Relaxed point defects in MoIn6O12 (R-3)

Each is one defect in a periodic cell, named by the atoms that it adds and removes. Nearby atoms may have rearranged, and its site needn't be the most stable one. Unless it was free, the lattice is the bulk crystal's, which may come from another functional.

Mo in place of one O atom (In24Mo5O47, charge +5, atomic moments summing to 0.9 μB), loosely relaxed in r2SCAN:
76
Lattice="-4.754 -8.2342 0 4.754 -8.2342 0 0 -5.4894 11.9341" pbc="T T T"
In 2.11 -10.631 0.024
In -1.348 -9.221 0.165
O 1.153 -12.689 0.395
O 0.819 -9.138 0.518
O -2.175 -11.121 0.854
O 3.525 -7.103 1.023
O -0.151 -1.51 1.204
Mo 0.531 -14.525 1.289
O -0.057 -4.588 1.467
O -2.234 -6.064 1.886
O 0.975 -6.864 2.051
O 2.144 -10.738 2.224
O -0.633 -12.971 2.313
O -1.197 -9.234 2.348
In 0.861 -8.951 2.691
In 1.569 -12.537 3.032
In -1.978 -11.259 2.96
Mo 0.005 -5.465 3.012
O 0.516 -15.073 3.165
In -1.656 -14.695 3.22
In 3.923 -10.173 3.266
In -2.508 -7.982 3.357
O -3.545 -9.951 3.582
O 2.677 -8.44 3.639
O 1.549 -4.937 3.81
O -1.091 -4.186 3.93
O -0.705 -6.881 4.02
O 0.539 -9.779 4.676
O 0.924 -12.424 4.956
O -1.658 -11.326 5.026
O -1.21 -14.723 5.354
O 3.907 -10.067 5.454
O -2.844 -7.974 5.473
In -3.367 -10.027 5.764
In 2.605 -8.478 5.813
In 0.731 -14.333 5.954
Mo 0.075 -10.892 6.025
In -2.463 -13.296 6.235
In 3.438 -11.973 6.244
In -0.899 -7.395 6.198
O 1.151 -7.099 6.427
O 2.676 -13.869 6.575
O -3.918 -11.896 6.608
O -0.913 -9.605 6.931
O -0.55 -12.412 7.033
O 1.65 -10.713 7.001
O 1.04 -17.631 7.834
O -1.551 -16.559 7.908
O 0.402 -14.79 8.09
O 3.633 -12.231 8.446
O -0.773 -7.229 8.381
O -2.668 -13.542 8.481
In 1.373 -7.243 8.688
In 2.501 -14.058 8.817
In -3.889 -11.652 8.84
Mo 0.051 -16.498 8.88
In -1.316 -9.141 9.05
In -0.77 -12.893 9.119
In 2.278 -10.739 9.155
O -1.954 -11.069 9.519
O 0.919 -9.156 9.451
O 1.214 -12.582 9.621
O -0.363 -18.329 9.769
O 1.712 -16.142 9.836
O -0.848 -15.991 10.453
O -3.485 -14.968 10.952
O 3.149 -14.057 10.962
O -1.116 -9.077 11.25
O -0.814 -12.834 11.359
O -3.749 -12.379 11.394
O 2.065 -10.696 11.383
In -1.766 -11.033 11.719
In 0.887 -8.895 11.668
In -0.869 -17.943 11.782
In 1.445 -12.666 11.829
Mo -0.028 -5.719 11.906

Mo in place of one O atom (In24Mo5O47, charge +7, atomic moments summing to 0.9 μB), loosely relaxed in r2SCAN:
76
Lattice="-4.754 -8.2342 0 4.754 -8.2342 0 0 -5.4894 11.9341" pbc="T T T"
In 2.062 -10.665 0.021
In -1.314 -9.224 0.177
O 1.077 -12.682 0.361
O 0.847 -9.121 0.524
O -2.25 -11.079 0.831
O 3.823 -7.173 1.162
O -0.226 -1.535 1.156
Mo 0.575 -14.28 1.446
O -0.106 -4.736 1.388
O -2.278 -6.095 1.849
O 1.146 -6.865 2.061
O -0.66 -12.934 2.237
O 2.143 -10.751 2.212
O -1.181 -9.205 2.338
In 0.886 -8.938 2.705
In -1.976 -11.2 2.948
Mo 0.057 -5.47 3.001
In -1.643 -14.72 3.248
In 1.641 -12.425 3.231
O 0.613 -14.856 3.3
In 3.929 -10.16 3.265
In -2.495 -7.963 3.375
O -3.551 -9.885 3.53
O 2.705 -8.465 3.661
O 1.589 -4.896 3.754
O -1.026 -4.174 3.896
O -0.654 -6.876 3.967
O 0.54 -9.833 4.655
O -1.659 -11.318 5.003
O 0.95 -12.439 5.088
O -1.219 -14.732 5.365
O 3.915 -10.093 5.447
O -2.819 -7.993 5.464
In -3.373 -10.039 5.728
In 2.595 -8.518 5.823
In 0.737 -14.393 5.936
Mo 0.049 -10.863 6.07
In -2.467 -13.308 6.233
In -0.888 -7.4 6.203
In 3.417 -11.977 6.253
O 1.15 -7.11 6.402
O 2.691 -13.892 6.548
O -3.925 -11.907 6.572
O -0.923 -9.565 6.942
O 1.651 -10.648 7.006
O -0.602 -12.343 7.058
O 1.028 -17.615 7.796
O -1.558 -16.54 7.911
O 0.392 -14.775 8.073
O 3.618 -12.25 8.442
O -0.781 -7.236 8.398
O -2.694 -13.551 8.48
In 1.358 -7.27 8.635
In -3.899 -11.649 8.747
Mo 0.052 -16.504 8.849
In 2.467 -14.068 8.761
In -0.792 -12.922 9.109
In 2.263 -10.767 9.143
In -1.333 -9.146 9.062
O -2.006 -11.083 9.523
O 0.922 -9.171 9.493
O 1.197 -12.604 9.631
O -0.372 -18.333 9.725
O 1.696 -16.142 9.831
O -0.859 -15.978 10.455
O -3.575 -14.943 10.877
O 3.17 -14.086 10.929
O -0.837 -12.853 11.346
O -1.155 -9.093 11.258
O 2.107 -10.753 11.407
In -0.918 -17.846 11.688
O -3.695 -12.504 11.719
In -1.804 -11.062 11.683
In 0.848 -9 11.679
In 1.338 -12.649 11.822
Mo -0.067 -5.814 11.824

Mo in place of one In atom (In23Mo5O48, charge +3), loosely relaxed in r2SCAN:
76
Lattice="-4.754 -8.2342 0 4.754 -8.2342 0 0 -5.4894 11.9341" pbc="T T T"
Mo -0.851 -12.992 0.183
In 2.269 -10.588 0.189
In -1.308 -9.247 0.192
O 0.969 -12.682 0.455
O -1.799 -11.364 0.493
O 0.852 -9.152 0.571
O -0.895 -14.739 0.858
O 4.039 -9.425 1.148
O -3.186 -7.95 1.075
O 0.883 -6.674 1.827
O -1.609 -5.518 1.866
O 0.63 -3.819 1.925
O -0.825 -12.732 2.351
O 2.003 -10.852 2.353
O -1.205 -9.4 2.363
In 1.369 -12.746 2.845
In 0.825 -8.987 2.788
In -2.29 -11.339 2.894
Mo -0.052 -5.536 2.984
In -1.355 -14.678 3.155
In 3.912 -10.323 3.161
In -2.597 -8.014 3.207
O 0.832 -14.669 3.49
O 2.716 -8.375 3.472
O -3.625 -9.852 3.599
O 1.628 -5.282 3.944
O -0.675 -6.966 3.997
O -0.917 -4.206 4.036
O 0.977 -12.281 4.917
O -1.603 -11.176 4.929
O 0.621 -9.517 4.89
O -1.137 -14.848 5.41
O 3.874 -10.037 5.405
O -2.773 -8.049 5.45
In 0.866 -14.363 5.715
In 2.524 -8.527 5.741
In -3.421 -9.998 5.802
Mo -0.025 -10.968 5.992
In -2.536 -13.445 6.127
In 3.375 -11.94 6.139
In -0.868 -7.555 6.198
O -3.896 -11.925 6.505
O 1.146 -7.158 6.522
O 2.76 -13.889 6.553
O -0.651 -12.47 7.014
O 1.556 -10.814 7.022
O -0.988 -9.678 7.038
O 0.609 -15.029 7.861
O 0.853 -17.813 7.99
O -1.636 -16.834 8.062
O -2.73 -13.614 8.397
O 3.636 -12.012 8.395
O -0.83 -7.281 8.456
In -3.842 -11.719 8.7
In 2.653 -13.912 8.759
In 1.399 -7.326 8.756
Mo 0.068 -16.371 8.899
In -0.854 -13.001 9.133
In 2.227 -10.637 9.089
In -1.353 -9.197 9.165
O 1.164 -12.625 9.487
O -1.977 -11.135 9.508
O 0.819 -9.201 9.582
O 1.554 -16.306 10.047
O -0.976 -15.255 10.042
O -0.595 -18.076 10.347
O -3.981 -12.404 10.78
O 3.201 -13.865 10.914
O 1.029 -6.939 11.009
O -0.853 -12.825 11.355
O 2.054 -10.824 11.394
O -1.217 -9.319 11.416
In 1.346 -12.765 11.694
In -2.2 -11.289 11.724
Mo -4.624 -13.8 11.843
In 0.82 -9.064 11.785

Mo in place of one In atom (In23Mo5O48, charge +2, atomic moments summing to 0.9 μB), loosely relaxed in r2SCAN:
76
Lattice="-4.754 -8.2342 0 4.754 -8.2342 0 0 -5.4894 11.9341" pbc="T T T"
Mo -0.752 -13.154 0.093
In 2.223 -10.682 0.213
In -1.291 -9.286 0.178
O 1.065 -12.602 0.508
O -1.827 -11.332 0.45
O 0.883 -9.168 0.562
O -0.919 -14.898 0.976
O -3.141 -7.992 1.007
O 4.021 -9.407 1.169
O 0.904 -6.734 1.876
O -1.603 -5.532 1.9
O 0.627 -3.885 1.928
O -0.849 -12.802 2.271
O 2.026 -10.836 2.411
O -1.161 -9.383 2.379
In 1.333 -12.75 2.793
In -2.244 -11.327 2.788
In 0.849 -8.942 2.795
Mo -0.028 -5.509 2.993
In -1.37 -14.692 3.159
In 3.912 -10.323 3.219
In -2.571 -8.002 3.173
O 0.845 -14.676 3.491
O -3.606 -9.869 3.548
O 2.741 -8.396 3.527
O -0.67 -6.956 4.008
O 1.635 -5.296 3.978
O -0.89 -4.208 4.082
O 0.908 -12.286 4.872
O -1.588 -11.165 4.874
O 0.63 -9.498 4.921
O -1.13 -14.844 5.421
O 3.915 -10.034 5.432
O -2.769 -8.063 5.422
In 0.873 -14.386 5.709
In -3.366 -10.019 5.791
In 2.544 -8.527 5.778
Mo -0.017 -10.991 5.958
In -2.536 -13.445 6.149
In 3.432 -11.945 6.175
In -0.862 -7.572 6.177
O 2.753 -13.887 6.529
O -3.871 -11.916 6.538
O 1.145 -7.138 6.524
O -0.671 -12.472 7.017
O 1.567 -10.85 7.004
O -1.021 -9.702 7.023
O 0.643 -15.065 7.858
O 0.833 -17.823 7.974
O -1.652 -16.795 8.009
O -2.784 -13.574 8.442
O 3.628 -12.046 8.396
O -0.85 -7.297 8.423
In 2.61 -13.945 8.742
In -3.879 -11.693 8.783
In 1.385 -7.304 8.751
Mo 0.053 -16.404 8.915
In -0.872 -13.007 9.141
In 2.232 -10.649 9.093
In -1.336 -9.206 9.167
O 1.143 -12.633 9.471
O -1.985 -11.136 9.538
O 0.834 -9.186 9.559
O 1.562 -16.324 10.042
O -0.985 -15.196 9.985
O -0.662 -17.976 10.26
O 3.196 -13.844 10.868
O 0.932 -6.794 10.92
O 0.54 -20.273 10.962
O -0.853 -12.829 11.373
O 2.061 -10.861 11.365
O -1.145 -9.301 11.424
In 1.339 -12.767 11.701
In -2.198 -11.282 11.754
In 0.908 -9.062 11.764
Mo -4.718 -13.768 11.909

In in place of one O atom (In25Mo4O47, charge +1), loosely relaxed in r2SCAN:
76
Lattice="-4.754 -8.2342 0 4.754 -8.2342 0 0 -5.4894 11.9341" pbc="T T T"
Mo 4.699 -8.273 0.04
In 2.125 -10.735 0.226
In -1.361 -9.292 0.193
O -1.951 -11.292 0.511
O 0.838 -9.147 0.557
O 1.121 -12.656 0.724
O -3.177 -8.3 1.048
O -0.795 -15.03 1.084
O 3.879 -9.64 1.097
O 0.38 -4.052 1.741
O 1.227 -6.68 1.832
O -1.599 -6.026 1.862
O 1.804 -10.81 2.528
O -1.04 -9.312 2.455
In -2.606 -11.582 2.594
In 0.922 -8.633 2.717
In 1.83 -12.955 2.84
Mo 0.043 -5.614 2.908
In -2.583 -8.043 3.112
In -1.332 -14.656 3.154
In 3.809 -10.286 3.184
O 0.832 -14.68 3.507
In -0.223 -11.173 3.482
O -3.637 -9.98 3.479
O 2.781 -8.379 3.568
O 1.675 -5.175 3.926
O -1.079 -4.207 3.909
O -0.491 -7.009 4.006
O 0.96 -12.313 4.948
O 0.553 -9.59 4.869
O -1.646 -11.217 5.204
O -2.736 -8.108 5.322
O -1.165 -14.802 5.422
O 3.885 -10.051 5.384
In 0.849 -14.431 5.742
In -3.443 -10.038 5.736
In 2.504 -8.539 5.77
In -2.563 -13.407 6.125
In 3.387 -11.991 6.087
In -0.877 -7.552 6.148
Mo -0.007 -10.97 6.319
O 2.769 -13.932 6.453
O -3.972 -11.947 6.499
O 1.115 -7.131 6.485
O 1.701 -10.71 7.028
O -0.527 -12.503 7.153
O -0.875 -9.617 7.155
O 1 -17.749 7.843
O -1.605 -16.597 7.876
O 0.703 -15.033 7.858
O 3.583 -12.136 8.34
O -2.783 -13.55 8.36
O -0.888 -7.293 8.399
In 2.54 -13.99 8.727
In 1.306 -7.249 8.744
In -3.947 -11.642 8.764
Mo -0.001 -16.448 8.866
In 2.232 -10.712 9.134
In -0.934 -13.078 9.231
In -1.444 -9.157 9.224
O 0.823 -9.194 9.446
O 1.096 -12.638 9.455
O -2.008 -11.146 9.482
O -0.607 -18.068 9.865
O -0.969 -15.216 10.007
O 1.538 -16.318 10.06
O 3.157 -13.811 10.864
O -4.096 -12.202 10.912
O 0.877 -6.842 10.873
O 2.004 -10.846 11.317
O -0.88 -12.835 11.388
O -1.199 -9.361 11.398
In 1.314 -12.772 11.635
In 0.857 -8.978 11.602
In -2.248 -11.294 11.705
In -0.751 -18.645 11.889

In in place of one O atom (In25Mo4O47, charge +3), loosely relaxed in r2SCAN:
76
Lattice="-4.754 -8.2342 0 4.754 -8.2342 0 0 -5.4894 11.9341" pbc="T T T"
In -1.249 -9.193 0.14
In 2.172 -10.686 0.261
O -1.901 -11.2 0.485
O 0.92 -9.08 0.626
O 1.108 -12.674 0.737
O 3.701 -6.795 0.737
O -3.163 -8.078 1.005
O 4.023 -9.437 1.164
O 1.211 -6.634 2.001
O -1.537 -5.87 1.984
O 0.559 -3.935 1.966
O 1.974 -10.804 2.437
O -1.142 -9.292 2.351
In -2.397 -11.019 2.537
In -1.158 -15.216 2.701
In 1.753 -12.807 2.891
In 0.825 -9.023 2.876
Mo 0.148 -5.569 3.045
In -2.47 -7.844 3.105
In 3.893 -10.379 3.212
O 0.783 -14.655 3.433
O -3.672 -9.711 3.495
O 2.718 -8.497 3.627
In -1.126 -12.856 3.96
O -0.536 -7.046 4.029
O -1.143 -4.207 4.004
O 1.334 -5.158 4.33
O 0.748 -12.392 4.863
O -1.618 -11.008 4.905
O 0.67 -9.533 4.98
O -1.188 -14.62 5.371
O 3.93 -10.033 5.443
O -2.731 -8.019 5.354
In -3.402 -9.964 5.726
In 0.88 -14.453 5.772
In 2.579 -8.488 5.791
In 3.505 -11.972 6.148
Mo -0.01 -10.869 6.161
In -0.862 -7.506 6.174
O 2.78 -13.885 6.485
In -2.648 -13.484 6.462
O -3.866 -11.831 6.619
O 1.145 -7.162 6.57
O 1.607 -10.922 6.988
O -0.763 -12.356 7.055
O -0.925 -9.631 7.1
O 1.03 -17.603 7.828
O -1.628 -16.694 7.917
O 0.608 -14.944 7.864
O 3.614 -12.092 8.356
O -0.879 -7.306 8.402
O -2.804 -13.576 8.564
In 2.572 -13.956 8.697
In -3.945 -11.545 8.823
In 1.365 -7.342 8.777
Mo 0.054 -16.405 8.891
In 2.243 -10.675 9.108
In -0.876 -12.971 9.217
In -1.405 -9.149 9.252
O 1.155 -12.627 9.475
O 0.788 -9.236 9.478
O -2.029 -11.092 9.557
O -0.554 -18.083 9.861
O -0.956 -15.196 10.003
O 1.511 -16.316 10.092
O 3.231 -13.978 10.782
O -4.05 -12.295 10.884
O 0.95 -6.96 10.904
O 1.989 -10.792 11.305
O -0.776 -12.747 11.403
O -1.184 -9.308 11.477
In 1.483 -12.751 11.696
In 0.862 -9.072 11.721
In -2.215 -11.296 11.816
Mo 0.076 -5.612 11.785
In -0.768 -18.543 11.894

In in place of one O atom (In25Mo4O47, charge +5), loosely relaxed in r2SCAN:
76
Lattice="-4.754 -8.2342 0 4.754 -8.2342 0 0 -5.4894 11.9341" pbc="T T T"
Mo 4.691 -8.333 0.022
In -0.701 -13.21 0.051
In 2.108 -10.769 0.193
In -1.335 -9.305 0.31
O 0.897 -9.104 0.517
O 1.21 -12.763 0.761
O 3.835 -9.586 1.119
O -3.154 -8.351 1.057
O -0.822 -15.081 1.16
O -1.356 -11.515 1.42
O 1.087 -6.598 1.715
O 0.337 -3.968 1.738
O -1.529 -6.056 1.85
O 1.789 -10.81 2.46
O -0.956 -9.053 2.491
In 1.051 -8.55 2.586
In 1.83 -12.928 2.846
Mo -0.026 -5.637 2.822
In -2.852 -11.54 2.932
In -2.687 -8.058 3.118
In -1.238 -14.724 3.211
In -0.216 -10.927 3.238
In 3.734 -10.256 3.215
O 0.857 -14.634 3.489
O -3.781 -9.826 3.536
O 2.771 -8.372 3.6
O 1.839 -5.225 3.791
O -0.995 -4.204 3.889
O -0.344 -6.815 4.108
O 0.721 -12.289 4.672
O -1.698 -11.077 4.758
O 0.618 -9.599 4.834
O -2.735 -8.018 5.317
O -1.157 -14.876 5.425
O 3.858 -10.081 5.429
In 0.79 -14.369 5.782
In -3.415 -9.948 5.79
In 2.541 -8.543 5.841
In -2.577 -13.488 6.131
In 3.52 -12.011 6.124
Mo 0.018 -10.917 6.135
In -0.906 -7.502 6.181
O 2.681 -13.869 6.456
O -3.853 -11.91 6.489
O 1.11 -7.166 6.507
O -0.664 -12.463 6.883
O 1.588 -10.846 6.971
O -1.01 -9.696 6.98
O 0.996 -17.635 7.873
O -1.662 -16.768 7.989
O 0.437 -14.872 8.011
O 3.603 -12.112 8.306
O -2.742 -13.63 8.4
O -0.928 -7.303 8.369
In 2.519 -13.965 8.71
In -3.942 -11.661 8.783
In 1.282 -7.299 8.778
Mo -0.021 -16.444 8.983
In -0.864 -13.018 9.06
In 2.325 -10.608 9.108
In -1.491 -9.187 9.144
O 1.137 -12.528 9.401
O -2.014 -11.174 9.415
O 0.756 -9.247 9.417
O -0.434 -18.218 9.934
O 1.564 -16.249 10.036
O -1.041 -15.617 10.3
O 3.206 -13.8 10.826
O -4.067 -12.351 10.951
O 0.871 -6.996 10.998
O -0.875 -12.918 11.271
O 2.046 -10.736 11.358
O -1.274 -9.416 11.352
In 1.304 -12.723 11.526
In -2.231 -11.368 11.623
In 0.745 -9.073 11.597

In in place of one O atom (In25Mo4O47, charge +2, atomic moments summing to 0.9 μB), loosely relaxed in r2SCAN:
76
Lattice="-4.754 -8.2342 0 4.754 -8.2342 0 0 -5.4894 11.9341" pbc="T T T"
Mo 4.697 -8.286 0.011
In 2.116 -10.742 0.235
In -1.354 -9.296 0.202
O -1.972 -11.288 0.506
O 0.836 -9.156 0.549
O 1.12 -12.664 0.72
O -3.183 -8.322 1.032
O -0.777 -15.045 1.11
O 3.878 -9.595 1.104
O 0.366 -4.061 1.746
O 1.263 -6.699 1.828
O -1.619 -6.062 1.877
O 1.813 -10.816 2.517
O -1.041 -9.299 2.467
In -2.613 -11.56 2.591
In 0.922 -8.632 2.704
In 1.842 -12.959 2.844
Mo 0.06 -5.607 2.921
In -1.343 -14.687 3.146
In -2.595 -8.024 3.089
In 3.804 -10.287 3.197
O 0.805 -14.67 3.499
In -0.22 -11.179 3.457
O -3.646 -9.967 3.475
O 2.771 -8.392 3.58
O 1.756 -5.185 3.902
O -1.084 -4.196 3.919
O -0.459 -6.981 4.028
O 0.944 -12.309 4.945
O 0.551 -9.611 4.872
O -1.624 -11.195 5.196
O -2.724 -8.098 5.31
O -1.164 -14.803 5.425
O 3.885 -10.048 5.397
In 0.847 -14.425 5.727
In -3.442 -10.025 5.726
In 2.512 -8.537 5.772
In -2.569 -13.411 6.111
In 3.4 -11.992 6.084
In -0.881 -7.537 6.153
Mo -0.008 -10.951 6.319
O 2.756 -13.926 6.458
O -3.957 -11.935 6.494
O 1.116 -7.141 6.484
O 1.687 -10.706 7.021
O -0.512 -12.467 7.157
O -0.863 -9.631 7.178
O 0.998 -17.737 7.842
O -1.598 -16.606 7.879
O 0.689 -15.041 7.852
O 3.583 -12.129 8.334
O -2.775 -13.555 8.352
O -0.893 -7.298 8.398
In 2.536 -13.985 8.718
In 1.312 -7.258 8.73
In -3.947 -11.633 8.758
Mo 0.002 -16.443 8.867
In 2.238 -10.714 9.14
In -0.94 -13.076 9.236
In -1.45 -9.152 9.244
O 1.091 -12.645 9.455
O -2.022 -11.141 9.5
O 0.829 -9.191 9.454
O -0.597 -18.069 9.871
O -0.982 -15.238 10.01
O 1.523 -16.309 10.063
O 3.161 -13.805 10.854
O -4.109 -12.228 10.918
O 0.835 -6.83 10.864
O 2.013 -10.856 11.313
O -0.885 -12.845 11.382
O -1.2 -9.349 11.408
In 1.304 -12.773 11.645
In 0.859 -9.004 11.603
In -2.245 -11.304 11.726
In -0.753 -18.65 11.901

In in place of one O atom (In25Mo4O47, charge +4, atomic moments summing to 0.7 μB), loosely relaxed in r2SCAN:
76
Lattice="-4.754 -8.2342 0 4.754 -8.2342 0 0 -5.4894 11.9341" pbc="T T T"
In -0.814 -13.075 0.053
In -1.22 -9.246 0.133
In 2.204 -10.676 0.269
O -1.9 -11.21 0.65
O 0.935 -9.069 0.602
O 1.098 -12.671 0.738
O 3.584 -6.825 0.779
O 4.009 -9.513 1.102
O -3.382 -7.916 1.135
O 0.99 -6.522 1.852
O -1.593 -5.845 2.033
O 0.548 -3.811 2.1
O -1.136 -9.179 2.328
In -0.472 -15.979 2.474
O 1.968 -10.78 2.453
In -2.407 -10.864 2.684
In 0.871 -8.941 2.838
In 1.695 -12.765 2.888
Mo 0.159 -5.534 3.047
In 3.882 -10.52 3.249
In -2.328 -7.685 3.157
O -3.808 -9.457 3.434
O 0.722 -14.582 3.484
O 2.717 -8.372 3.6
In -1.163 -13.235 3.878
O -0.442 -7.036 4.07
O -1.172 -4.277 4.063
O 1.455 -5.224 4.281
O -1.76 -11.149 4.703
O 0.631 -12.394 4.817
O 0.664 -9.609 4.902
O -2.715 -7.969 5.333
O 3.925 -10.054 5.412
O -1.161 -14.67 5.492
In -3.366 -9.932 5.721
In 2.63 -8.444 5.758
In 0.871 -14.444 5.858
Mo 0.016 -10.914 6.066
In 3.52 -11.959 6.193
In -0.853 -7.509 6.211
O 2.77 -13.863 6.503
In -2.643 -13.462 6.462
O -3.865 -11.813 6.603
O 1.158 -7.168 6.565
O -1.042 -9.664 6.929
O -0.792 -12.338 7.031
O 1.545 -10.94 6.994
O 0.991 -17.586 7.799
O -1.633 -16.769 7.924
O 0.596 -14.913 7.942
O 3.608 -12.061 8.379
O -0.882 -7.303 8.408
O -2.813 -13.562 8.568
In 2.541 -13.947 8.682
In -3.93 -11.513 8.785
In 1.425 -7.347 8.763
Mo 0.064 -16.441 8.946
In 2.252 -10.624 9.123
In -0.868 -12.974 9.198
In -1.363 -9.168 9.212
O 1.159 -12.599 9.515
O 0.786 -9.196 9.5
O -2.031 -11.08 9.557
O -0.523 -18.082 9.931
O -1.001 -15.245 10.002
O 1.532 -16.329 10.097
O 3.26 -14 10.75
O -4.049 -12.296 10.847
O -3.66 -15.152 10.955
O 1.965 -10.732 11.317
O -0.845 -12.79 11.401
O -1.162 -9.325 11.493
Mo 0.082 -5.573 11.647
In 1.466 -12.707 11.71
In -2.193 -11.265 11.828
In 0.862 -9.016 11.796

In in place of one Mo atom (In25Mo3O48, charge -3), loosely relaxed in r2SCAN:
76
Lattice="-4.754 -8.2342 0 4.754 -8.2342 0 0 -5.4894 11.9341" pbc="T T T"
In -4.752 -8.233 -0.001
In -0.844 -13.133 0.166
In 2.29 -10.634 0.165
In -1.442 -9.167 0.164
O 1.138 -12.527 0.575
O -1.911 -11.184 0.578
O 0.778 -9.217 0.579
O -2.926 -7.793 1.074
O 3.458 -6.873 1.075
O -0.528 -1.803 1.071
O 0.755 -6.869 1.946
O -1.577 -5.455 1.951
O 0.818 -4.14 1.951
O -0.811 -12.77 2.495
O 1.96 -10.785 2.495
O -1.143 -9.379 2.495
In 1.335 -12.726 2.769
In -2.178 -11.258 2.769
In 0.849 -8.947 2.769
Mo 0 -5.487 2.962
In -1.353 -14.69 3.161
In 3.894 -10.294 3.159
In -2.535 -7.948 3.16
O 0.859 -14.648 3.556
O -3.605 -9.882 3.551
O 2.751 -8.4 3.555
O -0.725 -6.931 4.072
O 1.615 -5.403 4.073
O -0.879 -4.138 4.075
O 0.951 -12.277 4.917
O -1.601 -11.15 4.918
O 0.651 -9.505 4.919
O -1.12 -14.834 5.424
O 3.9 -10.021 5.419
O -2.776 -8.08 5.422
In 0.876 -14.411 5.774
In -3.408 -10.02 5.772
In 2.539 -8.503 5.774
Mo 0.002 -10.977 5.966
In -2.535 -13.452 6.158
In 3.411 -11.934 6.16
In -0.873 -7.543 6.158
O 2.779 -13.874 6.511
O -3.897 -11.934 6.512
O 1.123 -7.121 6.509
O -0.647 -12.45 7.013
O 1.604 -10.804 7.014
O -0.946 -9.678 7.015
O 0.883 -17.817 7.857
O -1.611 -16.552 7.859
O 0.728 -15.023 7.86
O -2.749 -13.555 8.377
O 3.608 -12.072 8.381
O -0.856 -7.306 8.376
In 2.539 -14.006 8.773
In -3.891 -11.661 8.773
In 1.357 -7.265 8.772
Mo 0.003 -16.468 8.971
In -0.845 -13.009 9.163
In 2.181 -10.697 9.163
In -1.332 -9.229 9.163
O 1.147 -12.576 9.437
O -1.956 -11.17 9.436
O 0.814 -9.185 9.437
O -0.815 -17.814 9.981
O 1.58 -16.5 9.981
O -0.753 -15.086 9.986
O 0.531 -20.152 10.861
O -3.455 -15.081 10.857
O 2.93 -14.161 10.858
O -0.775 -12.737 11.354
O 1.914 -10.771 11.355
O -1.134 -9.428 11.357
In 1.446 -12.788 11.768
In -2.287 -11.322 11.767
In 0.848 -8.822 11.766

In in place of one Mo atom (In25Mo3O48, charge -2, atomic moments summing to 0.9 μB), loosely relaxed in r2SCAN:
76
Lattice="-4.754 -8.2342 0 4.754 -8.2342 0 0 -5.4894 11.9341" pbc="T T T"
In -4.752 -8.233 -0.001
In -0.833 -13.109 0.148
In 2.282 -10.647 0.172
In -1.416 -9.172 0.162
O 1.14 -12.531 0.575
O -1.924 -11.177 0.564
O 0.79 -9.216 0.574
O -2.94 -7.8 1.063
O 3.463 -6.877 1.056
O -0.526 -1.796 1.06
O 0.775 -6.87 1.946
O -1.578 -5.477 1.945
O 0.815 -4.143 1.95
O -0.82 -12.784 2.469
O 1.962 -10.785 2.487
O -1.151 -9.372 2.47
In 1.339 -12.727 2.772
In -2.181 -11.263 2.773
In 0.847 -8.946 2.775
Mo -0.002 -5.488 2.97
In -1.357 -14.687 3.181
In 3.892 -10.295 3.163
In -2.537 -7.954 3.175
O 0.853 -14.654 3.544
O -3.605 -9.881 3.542
O 2.758 -8.399 3.543
O -0.721 -6.94 4.064
O 1.61 -5.4 4.073
O -0.883 -4.144 4.069
O 0.948 -12.278 4.913
O -1.601 -11.152 4.914
O 0.649 -9.506 4.915
O -1.121 -14.832 5.427
O 3.901 -10.023 5.416
O -2.777 -8.079 5.424
In 0.875 -14.409 5.773
In -3.407 -10.02 5.772
In 2.539 -8.505 5.771
Mo 0.001 -10.977 5.966
In -2.536 -13.449 6.161
In 3.41 -11.934 6.16
In -0.872 -7.546 6.159
O 2.78 -13.876 6.509
O -3.898 -11.931 6.516
O 1.124 -7.122 6.505
O -0.646 -12.449 7.017
O 1.604 -10.802 7.018
O -0.944 -9.677 7.019
O 0.886 -17.81 7.864
O -1.607 -16.554 7.859
O 0.723 -15.014 7.868
O -2.754 -13.556 8.388
O 3.608 -12.074 8.39
O -0.85 -7.3 8.388
In 2.54 -14.002 8.757
In -3.889 -11.66 8.769
In 1.36 -7.268 8.752
Mo 0.004 -16.467 8.962
In -0.843 -13.009 9.158
In 2.184 -10.692 9.159
In -1.335 -9.227 9.16
O -1.958 -11.17 9.445
O 1.155 -12.583 9.462
O 0.824 -9.17 9.463
O -0.812 -17.812 9.981
O 1.581 -16.477 9.987
O -0.772 -15.085 9.986
O 0.529 -20.158 10.872
O -3.46 -15.078 10.876
O 2.943 -14.155 10.869
O -0.787 -12.738 11.359
O 1.926 -10.778 11.368
O -1.137 -9.423 11.357
In 1.419 -12.783 11.77
In -2.279 -11.307 11.76
In 0.836 -8.846 11.783
